Relaxed structures: P2/c Lu2WO6(100) on I-4 Cu2ZnSnS4(100)

1 cell of Lu2WO6(100) on 1 of Cu2ZnSnS4(100), with [010] along [010]; the film is strained by +3.6% and −3.0% in the plane and +0.1% along its normal. The learned potential PET-MAD placed the film on the substrate, for up to three pairs of terminations. DFT then relaxed up to 6 Å on each side of the interface, with the rest of the substrate held and the rest of the film rigid, and the same atoms of each slab alone.

The interface (18 Cu, 24 Lu, 72 O, 36 S, 9 Sn, 12 W and 9 Zn atoms), relaxed in r2SCAN+rVV10:
180
Lattice="5.3958 0 0 0 10.7689 0 0 0 61.44" pbc="T T F"
S 3.938 6.584 6.944
S 1.429 9.623 6.88
Sn 2.661 8.156 8.193
Zn 5.148 5.97 8.644
Cu 0.255 10.191 8.586
Cu 2.686 2.675 9.411
S 1.24 1.166 9.737
S 4.138 4.163 9.789
S 1.423 6.748 9.887
S 4.058 9.38 9.868
Cu 0.019 8.05 11.148
Cu 2.729 5.372 11.164
Zn 2.709 10.719 11.162
Sn 0.029 2.676 11.253
S 4.102 6.687 12.464
S 1.262 9.462 12.502
S 3.975 1.28 12.627
S 1.463 4.11 12.598
Cu 0 0 13.89
Cu 2.698 2.692 13.89
Zn 0 5.385 13.89
Sn 2.698 8.077 13.89
S 1.393 1.3 15.161
S 3.968 4.085 15.195
S 1.305 6.684 15.318
S 4.125 9.469 15.283
Zn 2.698 0 16.588
Sn 0 2.692 16.588
Cu 2.698 5.385 16.588
Cu 0 8.077 16.588
S 4.091 6.684 17.859
S 1.27 9.469 17.893
S 4.003 1.3 18.016
S 1.428 4.085 17.981
Cu 0 0 19.286
Cu 2.698 2.692 19.286
Zn 0 5.385 19.286
Sn 2.698 8.077 19.286
S 1.393 1.3 20.557
S 3.968 4.085 20.591
S 1.305 6.684 20.714
S 4.125 9.469 20.679
Zn 2.698 0 21.984
Sn 0 2.692 21.984
Cu 2.698 5.385 21.984
Cu 0 8.077 21.984
S 4.091 6.684 23.255
S 1.27 9.469 23.289
S 4.003 1.3 23.412
S 1.428 4.085 23.377
Cu 0 0 24.682
Cu 2.698 2.692 24.682
Zn 0 5.385 24.682
Sn 2.698 8.077 24.682
S 1.395 1.329 25.934
S 3.921 4.142 25.994
S 1.329 6.634 26.119
S 4.176 9.409 26.065
Zn 2.774 0.038 27.301
Sn 0.05 2.815 27.332
Cu 5.284 7.877 27.423
Cu 2.689 5.383 27.511
S 1.363 9.35 28.41
S 4.151 1.31 28.731
S 1.222 4.254 28.942
S 4.091 6.582 28.895
Cu 2.688 2.761 29.251
Cu 5.264 10.297 29.61
Sn 2.65 8.173 30.095
Zn 5.293 5.479 30.649
S 3.789 9.937 31.139
S 1.395 6.908 31.663
O 4.949 4.609 32.296
O 1.107 10.073 32.571
Lu 5.009 8.524 33.034
O 2.816 1.133 33.421
O 4.014 6.698 33.489
W 4.624 4.934 34.056
O 3.307 9.181 34.133
W 1.904 10.538 34.109
O 3.183 3.777 34.177
O 0.26 3.456 34.71
O 0.769 8.759 34.774
Lu 4.189 1.925 34.891
O 0.79 5.819 34.853
Lu 2.379 7.251 34.853
O 0.423 0.488 35.003
O 3.059 0.239 35.848
O 3.541 5.612 35.778
Lu 1.817 4.167 36.062
Lu 4.726 9.588 36.284
O 3.43 2.738 36.695
O 3.14 8.094 36.664
O 0.705 2.459 37.202
O 0.481 7.856 37.288
Lu 2.313 1.051 37.722
O 0.464 4.853 37.715
Lu 4.303 6.389 37.685
O 0.783 10.251 37.754
W 4.706 3.233 38.213
W 1.928 8.6 38.218
O 3.387 9.885 38.338
O 3.289 4.521 38.378
O 4.139 1.602 38.867
O 2.513 6.987 38.869
O 1.367 1.211 39.723
O 5.285 6.601 39.723
Lu 1.607 5.107 39.82
Lu 5.042 10.489 39.821
O 5.285 3.609 39.914
O 1.366 8.997 39.913
O 2.512 3.223 40.768
O 4.137 8.607 40.769
O 3.412 0.377 41.31
O 3.239 5.763 41.308
W 1.923 1.612 41.437
W 4.727 6.995 41.438
Lu 4.31 3.787 41.93
O 0.439 5.36 41.896
Lu 2.341 9.174 41.928
O 0.817 10.747 41.898
O 0.447 2.32 42.369
O 0.808 7.706 42.368
O 3.087 2.108 43.015
O 3.564 7.492 43.018
Lu 4.734 0.652 43.421
Lu 1.917 6.036 43.422
O 3.567 4.582 43.827
O 3.087 9.966 43.828
O 0.809 4.364 44.477
O 0.448 9.75 44.479
O 0.821 1.324 44.942
Lu 2.342 2.899 44.913
O 0.435 6.71 44.943
Lu 4.308 8.284 44.916
W 4.728 5.076 45.406
W 1.924 10.461 45.406
O 3.416 0.926 45.533
O 3.234 6.306 45.535
O 4.139 3.464 46.075
O 2.513 8.849 46.077
O 1.367 3.073 46.931
O 5.285 8.464 46.931
Lu 5.042 1.583 47.028
Lu 1.607 6.97 47.027
O 1.366 0.091 47.12
O 5.285 5.471 47.121
O 2.512 5.086 47.976
O 4.137 10.469 47.976
O 3.412 2.24 48.518
O 3.239 7.626 48.516
W 1.923 3.475 48.645
W 4.727 8.858 48.646
O 0.805 1.859 49.141
O 0.461 7.203 49.115
Lu 2.362 0.318 49.188
Lu 4.314 5.643 49.162
O 0.524 4.25 49.619
O 0.764 9.595 49.585
O 3.16 4.012 50.226
O 3.537 9.315 50.226
Lu 1.929 7.852 50.562
Lu 4.803 2.531 50.771
O 3.207 1.066 50.994
O 3.67 6.502 51.147
O 0.498 0.86 51.942
O 0.887 6.238 51.966
Lu 4.295 10.267 51.976
Lu 2.507 4.74 52.109
O 0.944 3.294 52.153
O 0.618 8.78 52.167
O 3.382 2.876 52.826
W 1.882 1.778 52.926
W 4.843 6.92 52.908
O 3.479 8.289 52.967
O 2.736 0.045 53.419
O 3.954 5.576 53.6
Lu 1.759 9.008 53.838
O 0.304 7.472 54.42
O 1.26 1.91 54.511

The strained slab of P2/c Lu2WO6(100) alone (24 Lu, 72 O and 12 W atoms), relaxed in r2SCAN+rVV10:
108
Lattice="5.3958 0 0 0 10.7689 0 0 0 35.84" pbc="T T F"
O 5.242 4.774 6.889
O 0.945 9.961 7.003
Lu 4.863 8.476 7.588
O 2.679 1.125 7.8
O 3.872 6.696 8.016
W 4.683 4.938 8.496
O 3.161 9.179 8.454
W 1.787 10.552 8.507
O 3.192 3.813 8.6
O 0.626 8.714 9.244
Lu 4.094 1.967 9.3
O 0.232 3.424 9.258
O 0.312 0.475 9.415
O 0.742 5.852 9.409
Lu 2.328 7.237 9.449
O 2.947 0.215 10.241
O 3.409 5.64 10.382
Lu 1.804 4.167 10.561
Lu 4.715 9.643 10.818
O 3.438 2.712 11.167
O 3.161 8.158 11.163
O 0.727 2.463 11.733
O 0.505 7.877 11.775
Lu 2.318 1.067 12.209
O 0.465 4.861 12.219
Lu 4.306 6.383 12.165
O 0.781 10.271 12.255
W 4.713 3.24 12.714
W 1.938 8.609 12.722
O 3.391 9.922 12.826
O 3.292 4.506 12.891
O 4.149 1.612 13.365
O 2.523 6.997 13.367
O 1.377 1.221 14.222
O 5.294 6.612 14.222
Lu 1.617 5.118 14.318
Lu 5.052 10.5 14.319
O 5.295 3.619 14.412
O 1.376 9.008 14.411
O 2.522 3.234 15.267
O 4.146 8.617 15.267
O 3.422 0.388 15.809
O 3.249 5.774 15.807
W 1.933 1.623 15.936
W 4.736 7.006 15.937
Lu 4.319 3.798 16.428
O 0.449 5.371 16.394
Lu 2.35 9.184 16.427
O 0.826 10.758 16.396
O 0.456 2.331 16.867
O 0.817 7.717 16.867
O 3.097 2.119 17.513
O 3.573 7.502 17.516
Lu 4.744 0.663 17.92
Lu 1.926 6.047 17.92
O 3.576 4.592 18.326
O 3.096 9.977 18.326
O 0.819 4.375 18.975
O 0.458 9.761 18.977
O 0.83 1.335 19.44
Lu 2.352 2.91 19.412
O 0.445 6.721 19.442
Lu 4.318 8.295 19.415
W 4.738 5.087 19.904
W 1.934 10.472 19.904
O 3.426 0.936 20.032
O 3.244 6.317 20.034
O 4.149 3.475 20.573
O 2.523 8.86 20.575
O 1.377 3.084 21.429
O 5.294 8.475 21.429
Lu 5.052 1.594 21.527
Lu 1.617 6.98 21.526
O 1.376 0.101 21.619
O 5.295 5.482 21.62
O 2.522 5.097 22.474
O 4.146 10.48 22.475
O 3.422 2.251 23.016
O 3.249 7.637 23.014
W 1.933 3.485 23.143
W 4.736 8.869 23.144
O 0.815 1.87 23.639
O 0.471 7.214 23.613
Lu 2.372 0.328 23.687
Lu 4.324 5.654 23.66
O 0.534 4.261 24.117
O 0.773 9.606 24.083
O 3.169 4.023 24.724
O 3.546 9.326 24.724
Lu 1.938 7.863 25.06
Lu 4.813 2.542 25.269
O 3.216 1.077 25.492
O 3.68 6.513 25.645
O 0.507 0.871 26.44
O 0.897 6.249 26.464
Lu 4.304 10.277 26.474
Lu 2.517 4.75 26.608
O 0.953 3.305 26.652
O 0.628 8.79 26.665
O 3.391 2.887 27.325
W 1.891 1.789 27.424
W 4.852 6.931 27.406
O 3.488 8.3 27.466
O 2.745 0.056 27.918
O 3.964 5.587 28.098
Lu 1.769 9.019 28.336
O 0.314 7.482 28.918
O 1.27 1.921 29.009

The interface (18 Cu, 24 Lu, 72 O, 36 S, 9 Sn, 12 W and 9 Zn atoms), relaxed in r2SCAN+rVV10:
180
Lattice="5.3958 0 0 0 10.7689 0 0 0 60.48" pbc="T T F"
S 1.843 4.797 6.701
S 3.369 6.274 6.805
Sn 2.123 8.341 7.915
Zn 5.387 5.524 8.091
Cu 2.264 3.329 8.291
Cu 0.347 10.395 8.681
S 1.499 1.409 9.223
S 4.068 4.079 9.376
S 4.008 9.297 9.389
S 1.252 6.74 9.599
Cu 2.706 5.37 10.694
Zn 2.773 10.751 10.687
Sn 0.036 2.68 10.779
Cu 5.345 8.118 10.842
S 4.066 6.667 12.046
S 1.294 9.521 12.056
S 4.011 1.289 12.172
S 1.458 4.083 12.155
Cu 0 0 13.451
Cu 2.698 2.692 13.451
Zn 0 5.385 13.451
Sn 2.698 8.077 13.451
S 1.393 1.3 14.722
S 3.968 4.085 14.757
S 4.125 9.469 14.844
S 1.305 6.684 14.879
Zn 2.698 0 16.149
Sn 0 2.692 16.149
Cu 2.698 5.385 16.149
Cu 0 8.077 16.149
S 4.091 6.684 17.42
S 1.428 4.085 17.542
S 1.27 9.469 17.454
S 4.003 1.3 17.577
Cu 0 0 18.847
Cu 2.698 2.692 18.847
Zn 0 5.385 18.847
Sn 2.698 8.077 18.847
S 1.393 1.3 20.118
S 3.968 4.085 20.152
S 4.125 9.469 20.24
S 1.305 6.684 20.275
Zn 2.698 0 21.545
Sn 0 2.692 21.545
Cu 2.698 5.385 21.545
Cu 0 8.077 21.545
S 4.091 6.684 22.816
S 1.428 4.085 22.938
S 1.27 9.469 22.85
S 4.003 1.3 22.973
Cu 0 0 24.243
Cu 2.698 2.692 24.243
Zn 0 5.385 24.243
Sn 2.698 8.077 24.243
S 1.355 1.337 25.48
S 3.998 4.042 25.567
S 4.118 9.504 25.61
S 1.318 6.658 25.653
Zn 2.643 0.066 26.92
Cu 0.015 8.119 26.894
Cu 2.657 5.316 26.961
Sn 0.01 2.658 27.051
S 4.086 6.683 28.02
S 1.371 9.422 28.125
S 1.547 3.972 28.422
S 3.884 1.324 28.471
Cu 4.984 10.271 29.008
Zn 5.395 5.439 29.475
Sn 3.328 8.295 29.859
Cu 2.786 2.821 30.001
S 1.179 7.182 30.376
S 4.194 4.258 30.975
O 2.392 1.845 31.592
O 3.789 7.356 31.764
Lu 2.301 5.696 32.209
O 0.05 9.12 32.667
O 1.347 3.895 32.772
W 1.966 2.139 33.302
O 0.511 0.985 33.395
O 0.598 6.39 33.373
W 4.614 7.74 33.424
O 2.972 0.631 33.986
Lu 5.059 4.423 34.038
O 3.47 5.993 33.958
Lu 1.479 9.919 34.111
O 3.479 3.01 34.175
O 3.089 8.446 34.257
O 0.801 2.811 35.038
O 0.301 8.196 35.065
Lu 4.513 1.371 35.329
Lu 2.007 6.757 35.5
O 0.392 5.297 35.884
O 0.717 10.673 35.923
O 3.135 5.055 36.508
O 3.388 10.418 36.465
Lu 1.567 3.577 36.909
O 3.125 2.041 36.963
O 3.45 7.441 36.978
Lu 4.979 9.013 36.976
W 1.981 0.422 37.447
W 4.591 5.786 37.444
O 0.547 1.698 37.601
O 0.654 7.076 37.563
O 5.176 4.174 38.102
O 1.407 9.558 38.1
O 2.552 3.789 38.957
O 4.031 9.167 38.957
O 2.552 0.796 39.147
Lu 4.27 2.294 39.053
O 4.029 6.184 39.146
Lu 2.31 7.676 39.054
O 5.175 0.411 40.002
O 1.404 5.794 40.002
O 0.507 2.951 40.541
O 0.679 8.333 40.544
W 1.994 4.183 40.672
W 4.586 9.568 40.671
O 3.103 2.547 41.129
O 3.48 7.934 41.131
Lu 1.577 0.975 41.163
Lu 5.004 6.361 41.162
O 3.471 4.894 41.602
O 3.11 10.277 41.602
O 0.354 10.065 42.248
O 0.831 4.679 42.251
Lu 4.58 3.224 42.655
Lu 2.002 8.608 42.655
O 0.834 1.769 43.061
O 0.354 7.153 43.061
O 3.473 1.551 43.71
O 3.111 6.938 43.712
Lu 5.005 0.086 44.147
Lu 1.575 5.472 44.15
O 3.099 3.898 44.177
O 3.484 9.28 44.175
W 1.996 2.263 44.639
W 4.587 7.648 44.639
O 0.501 3.494 44.769
O 0.683 8.882 44.767
O 1.407 0.652 45.308
O 5.176 6.037 45.31
O 4.031 0.261 46.164
O 2.552 5.652 46.164
Lu 4.27 4.157 46.261
Lu 2.31 9.539 46.262
O 2.552 2.659 46.355
O 4.029 8.047 46.354
O 5.175 2.273 47.209
O 1.404 7.657 47.21
O 0.507 4.814 47.749
O 0.679 10.196 47.751
W 4.586 0.662 47.878
W 1.994 6.045 47.879
O 3.124 4.391 48.348
Lu 1.582 2.83 48.395
Lu 5.025 8.274 48.422
O 3.468 9.816 48.374
O 3.427 6.782 48.818
O 3.187 1.438 48.852
O 0.427 1.199 49.459
O 0.804 6.503 49.459
Lu 4.592 5.039 49.795
Lu 2.071 10.487 50.004
O 0.474 9.023 50.227
O 0.938 3.69 50.38
O 3.55 3.426 51.199
Lu 1.562 7.454 51.209
O 3.161 8.817 51.175
Lu 5.171 1.927 51.343
O 3.607 0.482 51.387
O 3.281 5.967 51.4
O 0.649 0.064 52.06
W 2.11 4.107 52.141
O 0.746 5.477 52.201
W 4.545 9.735 52.16
O 0.003 8.001 52.653
O 1.222 2.764 52.833
Lu 4.423 6.196 53.071
O 2.967 4.659 53.653
O 3.924 9.866 53.745

The interface (18 Cu, 24 Lu, 72 O, 36 S, 9 Sn, 12 W and 9 Zn atoms), relaxed in r2SCAN+rVV10:
180
Lattice="5.3958 0 0 0 10.7689 0 0 0 60.48" pbc="T T F"
S 1.843 4.797 6.804
S 3.369 6.274 6.908
Sn 2.123 8.341 8.018
Zn 5.387 5.524 8.194
Cu 2.264 3.329 8.394
Cu 0.347 10.395 8.784
S 1.499 1.409 9.327
S 4.068 4.079 9.479
S 4.008 9.297 9.492
S 1.252 6.74 9.702
Cu 2.706 5.37 10.797
Zn 2.773 10.751 10.79
Sn 0.036 2.68 10.882
Cu 5.345 8.118 10.945
S 4.066 6.667 12.149
S 1.294 9.521 12.159
S 4.011 1.289 12.275
S 1.458 4.083 12.258
Cu 0 0 13.555
Cu 2.698 2.692 13.555
Zn 0 5.385 13.555
Sn 2.698 8.077 13.555
S 1.393 1.3 14.825
S 3.968 4.085 14.86
S 4.125 9.469 14.947
S 1.305 6.684 14.982
Zn 2.698 0 16.252
Sn 0 2.692 16.252
Cu 2.698 5.385 16.252
Cu 0 8.077 16.252
S 4.091 6.684 17.523
S 1.428 4.085 17.645
S 1.27 9.469 17.558
S 4.003 1.3 17.68
Cu 0 0 18.95
Cu 2.698 2.692 18.95
Zn 0 5.385 18.95
Sn 2.698 8.077 18.95
S 1.393 1.3 20.221
S 3.968 4.085 20.255
S 4.125 9.469 20.343
S 1.305 6.684 20.378
Zn 2.698 0 21.648
Sn 0 2.692 21.648
Cu 2.698 5.385 21.648
Cu 0 8.077 21.648
S 4.091 6.684 22.919
S 1.428 4.085 23.041
S 1.27 9.469 22.953
S 4.003 1.3 23.076
Cu 0 0 24.346
Cu 2.698 2.692 24.346
Zn 0 5.385 24.346
Sn 2.698 8.077 24.346
S 1.385 1.313 25.58
S 3.945 4.108 25.676
S 4.137 9.461 25.723
S 1.304 6.684 25.784
Sn 0.009 2.7 27.018
Zn 2.6 10.694 26.969
Cu 2.701 5.428 27.128
Cu 0.012 8.084 27.089
S 3.942 1.25 28.372
S 4.014 6.824 28.362
S 1.404 9.365 28.394
S 1.338 4.152 28.497
Cu 3.1 3.126 29.183
Cu 5.092 10.389 29.232
Zn 0.08 5.834 29.778
Sn 3.246 8.611 29.993
S 4.422 3.975 30.698
S 1.548 7.007 31.134
O 2.741 1.504 31.756
O 3.361 4.367 31.906
Lu 1.46 3.247 32.092
O 4.655 10.593 32.557
O 0.522 5.014 32.868
W 3.686 1.158 33.251
O 5.089 2.48 33.251
W 1.037 6.696 33.54
O 5.01 7.893 33.456
O 2.104 8.227 33.904
O 2.515 2.889 33.959
Lu 4.099 4.389 34.02
Lu 0.607 9.794 34.053
O 2.286 0.384 34.236
O 2.577 5.878 34.351
O 4.889 0.669 35.029
O 5.344 6.095 35.074
Lu 3.651 7.559 35.369
Lu 1.146 2.092 35.468
O 4.949 3.584 35.869
O 5.297 8.972 35.901
O 2.554 9.224 36.449
O 2.293 3.824 36.51
Lu 0.736 5.274 36.947
Lu 4.147 10.66 36.923
O 2.606 1.442 36.968
O 2.269 6.842 36.968
W 3.746 3.088 37.432
W 1.131 8.465 37.44
O 5.204 1.803 37.56
O 5.088 7.188 37.588
O 4.333 4.708 38.094
O 0.563 10.093 38.092
O 1.709 5.093 38.948
O 3.187 10.484 38.948
Lu 1.467 1.206 39.045
Lu 3.427 6.588 39.044
O 3.186 2.698 39.138
O 1.709 8.086 39.138
O 0.561 3.088 39.993
O 4.332 8.471 39.993
O 5.232 0.549 40.535
O 5.059 5.931 40.533
W 1.151 4.7 40.663
W 3.743 10.083 40.662
O 2.637 0.948 41.122
O 2.26 6.335 41.12
Lu 4.161 2.521 41.153
Lu 0.734 7.908 41.154
O 2.628 3.988 41.593
O 2.267 9.374 41.594
O 5.384 4.203 42.242
O 4.907 9.586 42.24
Lu 1.159 0.274 42.646
Lu 3.736 5.659 42.647
O 4.907 1.729 43.052
O 5.387 7.113 43.052
O 2.268 1.945 43.703
O 2.629 7.331 43.702
Lu 0.732 3.41 44.141
Lu 4.162 8.796 44.138
O 2.255 4.984 44.168
O 2.641 10.37 44.166
W 3.744 1.234 44.63
W 1.153 6.619 44.631
O 5.236 0 44.758
O 5.054 5.388 44.76
O 4.333 2.845 45.301
O 0.563 8.23 45.299
O 1.709 3.231 46.155
O 3.187 8.621 46.156
O 3.186 0.835 46.345
Lu 3.427 4.725 46.252
O 1.709 6.223 46.346
Lu 1.467 10.112 46.253
O 0.561 1.225 47.201
O 4.332 6.609 47.201
O 5.059 4.069 47.74
O 5.232 9.455 47.742
W 1.151 2.837 47.871
W 3.743 8.22 47.87
Lu 4.168 0.677 48.331
O 2.632 9.825 48.33
O 2.266 4.492 48.356
Lu 0.722 6.021 48.418
O 2.63 2.118 48.743
O 2.347 7.456 48.908
O 0.002 2.339 49.455
O 4.934 7.74 49.454
Lu 3.753 3.798 49.844
Lu 1.253 9.11 49.96
O 5.013 10.659 50.229
O 5.316 5.254 50.312
O 2.425 0.103 50.769
O 2.491 5.563 51.14
Lu 4.183 6.901 51.312
O 2.399 3.029 51.372
Lu 0.877 1.505 51.537
O 2.752 8.572 51.607
W 3.91 10.071 51.619
O 5.246 8.809 51.87
O 5.197 3.386 52.152
W 1.129 4.763 52.15
O 4.326 0.592 52.793
O 0.152 6.098 52.801
Lu 3.249 2.57 53.259
O 1.69 1.372 53.399
O 2.067 4.396 53.627

The strained slab of P2/c Lu2WO6(100) alone (24 Lu, 72 O and 12 W atoms), relaxed in r2SCAN+rVV10:
108
Lattice="5.3958 0 0 0 10.7689 0 0 0 35.84" pbc="T T F"
O 2.859 1.585 7.005
O 3.133 4.576 7.298
Lu 1.629 3.335 7.394
O 4.748 10.61 7.825
O 0.508 5.296 7.853
W 3.764 1.169 8.492
O 5.097 2.568 8.483
O 5.018 7.874 8.734
W 0.953 6.608 8.998
O 2.103 8.125 9.047
Lu 4.001 4.412 9.115
O 2.518 2.877 9.268
Lu 0.672 9.783 9.317
O 2.355 0.359 9.441
O 2.437 5.815 9.856
O 4.951 0.669 10.286
O 5.245 6.048 10.389
Lu 3.594 7.603 10.617
Lu 1.145 2.103 10.754
O 4.929 3.584 11.144
O 5.296 8.946 11.158
O 2.533 9.244 11.664
O 2.262 3.797 11.844
O 2.633 1.43 12.225
Lu 4.164 10.668 12.179
Lu 0.755 5.259 12.257
O 2.28 6.871 12.26
W 3.766 3.092 12.689
W 1.136 8.469 12.723
O 5.222 1.789 12.833
O 5.111 7.197 12.879
O 4.359 4.714 13.368
O 0.589 10.099 13.366
O 1.734 5.099 14.222
O 3.213 10.49 14.222
Lu 1.492 1.212 14.319
Lu 3.452 6.594 14.318
O 3.211 2.704 14.411
O 1.735 8.092 14.412
O 0.586 3.094 15.267
O 4.357 8.478 15.267
O 5.257 0.555 15.809
O 5.085 5.938 15.807
W 1.176 4.706 15.937
W 3.768 10.089 15.936
O 2.662 0.954 16.396
Lu 4.186 2.527 16.427
O 2.285 6.341 16.394
Lu 0.759 7.914 16.428
O 2.653 3.994 16.867
O 2.292 9.38 16.867
O 0.013 4.209 17.516
O 4.932 9.593 17.514
Lu 1.184 0.28 17.92
Lu 3.762 5.665 17.92
O 4.932 1.735 18.326
O 0.016 7.119 18.326
O 2.293 1.951 18.977
O 2.655 7.337 18.976
Lu 0.758 3.416 19.415
O 2.281 4.99 19.442
Lu 4.188 8.802 19.412
O 2.666 10.377 19.44
W 3.769 1.24 19.904
W 1.178 6.625 19.904
O 5.261 0.006 20.032
O 5.079 5.394 20.034
O 4.359 2.851 20.575
O 0.589 8.236 20.573
O 1.734 3.237 21.429
O 3.213 8.627 21.429
Lu 3.452 4.731 21.526
Lu 1.492 10.118 21.527
O 3.211 0.841 21.619
O 1.735 6.229 21.62
O 0.586 1.231 22.475
O 4.357 6.615 22.474
O 5.085 4.075 23.014
O 5.257 9.461 23.016
W 1.176 2.843 23.144
W 3.768 8.226 23.144
Lu 4.193 0.683 23.605
O 2.292 4.498 23.63
O 2.658 9.831 23.604
Lu 0.748 6.027 23.691
O 2.655 2.124 24.017
O 2.372 7.462 24.182
O 0.028 2.346 24.729
O 4.959 7.747 24.727
Lu 3.778 3.804 25.117
Lu 1.278 9.116 25.233
O 5.038 10.665 25.503
O 5.341 5.26 25.586
O 2.45 0.109 26.043
O 2.516 5.569 26.413
O 2.424 3.035 26.646
Lu 4.209 6.907 26.586
Lu 0.902 1.511 26.811
O 2.777 8.578 26.881
W 3.935 10.077 26.893
O 5.271 8.816 27.144
O 5.223 3.393 27.426
W 1.155 4.77 27.424
O 4.351 0.598 28.067
O 0.178 6.104 28.075
Lu 3.274 2.576 28.532
O 1.715 1.379 28.673
O 2.093 4.402 28.901
